Relaxed crystal structures

LiCrSnO4 (Imma), relaxed in r2SCAN+U:
{"group": "Imma", "cell": {"a": 5.905, "b": 6.228, "c": 8.552}, "sites": [["Li", "4e", 0, 0.25, 0.6272], ["Cr", "4c", 0.25, 0.25, 0.25], ["Sn", "4a", 0, 0, 0], ["O", "8h", 0, 0.0308, 0.2392], ["O", "8i", 0.234, 0.25, 0.0135]]}

MnCrO3(OH) (Pm), relaxed in r2SCAN+U:
{"group": "Pm", "cell": {"a": 4.699, "b": 2.885, "c": 4.358, "beta": 91.64}, "sites": [["Mn", "1a", 0, 0, 0], ["Cr", "1b", 0.5164, 0.5, 0.4818], ["O", "1a", 0.3533, 0, 0.7484], ["O", "1a", 0.6703, 0, 0.2379], ["O", "1b", 0.8472, 0.5, 0.7677], ["O", "1b", 0.169, 0.5, 0.2198], ["H", "1a", 0.4839, 0, 0.9381]]}

CoMnCrO4 (C2/c), relaxed in r2SCAN+U:
{"group": "I2/a", "cell": {"a": 6.009, "b": 8.299, "c": 5.954, "beta": 93.4}, "sites": [["Co", "4e", 0.25, 0.6281, 0], ["Cr", "4d", 0.25, 0.25, 0.25], ["Mn", "4a", 0, 0, 0], ["O", "8f", 0.0263, 0.2371, 0.9874], ["O", "8f", 0.2319, 0.0116, 0.2341]]}

MnCrO3(OH) (Pc), relaxed in r2SCAN+U:
{"group": "Pc", "cell": {"a": 4.345, "b": 5.507, "c": 4.929, "beta": 89.49}, "sites": [["Mn", "2a", 0, 0.1249, 0.25], ["Cr", "2a", 0.5177, 0.6496, 0.2648], ["O", "2a", 0.2334, 0.1116, 0.9302], ["O", "2a", 0.768, 0.1093, 0.5776], ["O", "2a", 0.2454, 0.3894, 0.4311], ["O", "2a", 0.7601, 0.3843, 0.0946], ["H", "2a", 0.0569, 0.4819, 0.4993]]}

NiMnCrO4 (C2/c), relaxed in r2SCAN+U:
{"group": "I2/a", "cell": {"a": 6.219, "b": 7.994, "c": 5.928, "beta": 93.9}, "sites": [["Ni", "4e", 0.25, 0.6407, 0], ["Cr", "4d", 0.25, 0.25, 0.25], ["Mn", "4a", 0, 0, 0], ["O", "8f", 0.0351, 0.2429, 0.9862], ["O", "8f", 0.2338, 0.0025, 0.2314]]}

NiMnCrO4 (Imma), relaxed in r2SCAN+U:
{"group": "Imma", "cell": {"a": 6.044, "b": 5.78, "c": 8.427}, "sites": [["Ni", "4e", 0, 0.25, 0.6071], ["Cr", "4c", 0.25, 0.25, 0.25], ["Mn", "4a", 0, 0, 0], ["O", "8h", 0, 0.024, 0.2578], ["O", "8i", 0.2145, 0.25, 0.0136]]}

CrVO3(OH) (Pc), relaxed in r2SCAN+U:
{"group": "Pc", "cell": {"a": 4.377, "b": 5.559, "c": 5.03, "beta": 89.78}, "sites": [["V", "2a", 0.98, 0.1191, 0.238], ["Cr", "2a", 0.5041, 0.6494, 0.2687], ["O", "2a", 0.2232, 0.1072, 0.9219], ["O", "2a", 0.7554, 0.1188, 0.5798], ["O", "2a", 0.2424, 0.3932, 0.4388], ["O", "2a", 0.7426, 0.38, 0.1047], ["H", "2a", 0.0575, 0.4789, 0.5063]]}

CoMnCrO4 (Imma), relaxed in r2SCAN+U:
{"group": "Imma", "cell": {"a": 5.87, "b": 5.8, "c": 8.698}, "sites": [["Co", "4e", 0, 0.25, 0.6185], ["Cr", "4c", 0.25, 0.25, 0.25], ["Mn", "4a", 0, 0, 0], ["O", "8h", 0, 0.021, 0.2501], ["O", "8i", 0.2232, 0.25, 0.0193]]}

CoMnCrO4 (Imma), relaxed in r2SCAN+U:
{"group": "Imma", "cell": {"a": 5.899, "b": 5.86, "c": 8.348}, "sites": [["Mn", "4e", 0, 0.25, 0.6256], ["Cr", "4c", 0.25, 0.25, 0.25], ["Co", "4a", 0, 0, 0], ["O", "8h", 0, 0.0247, 0.2318], ["O", "8i", 0.2167, 0.25, 0.0121]]}
